Relaxed crystal structures

KNi2Sb2 (I4/mmm), relaxed in r2SCAN:
{"group": "I4/mmm", "cell": {"a": 4.311, "c": 12.698}, "sites": [["K", "2a", 0, 0, 0], ["Ni", "4d", 0, 0.5, 0.25], ["Sb", "4e", 0, 0, 0.3479]]}

CsNi2Sb2 (C2/m), relaxed in r2SCAN:
{"group": "I2/m", "cell": {"a": 4.595, "b": 4.329, "c": 13.85, "beta": 94.43}, "sites": [["Cs", "2a", 0, 0, 0], ["Ni", "4i", 0.4121, 0, 0.247], ["Sb", "4i", 0.9371, 0, 0.3226]]}

CsNi2Sb2 (C2/m), no spin, relaxed in r2SCAN:
{"group": "I2/m", "cell": {"a": 4.593, "b": 4.33, "c": 13.857, "beta": 94.44}, "sites": [["Cs", "2a", 0, 0, 0], ["Ni", "4i", 0.4121, 0, 0.2469], ["Sb", "4i", 0.9371, 0, 0.3226]]}

CsNi2Sb2 (C2/m), relaxed in r2SCAN:
{"group": "C2/m", "cell": {"a": 5.839, "b": 6.673, "c": 7.437, "beta": 108.22}, "sites": [["Cs", "2a", 0, 0, 0], ["Ni", "4h", 0, 0.2004, 0.5], ["Sb", "4i", 0.3662, 0, 0.6488]]}

NaNiSb2 (P-3m1), relaxed in r2SCAN:
{"group": "P-3m1", "cell": {"a": 4.021, "c": 6.731}, "sites": [["Ni", "1a", 0, 0, 0], ["Na", "1b", 0, 0, 0.5], ["Sb", "2d", "1/3", "2/3", 0.1642]]}

NaNiSb2 (P-3m1), relaxed in PBEsol:
{"group": "P-3m1", "cell": {"a": 3.983, "c": 6.754}, "sites": [["Ni", "1a", 0, 0, 0], ["Na", "1b", 0, 0, 0.5], ["Sb", "2d", "1/3", "2/3", 0.1645]]}
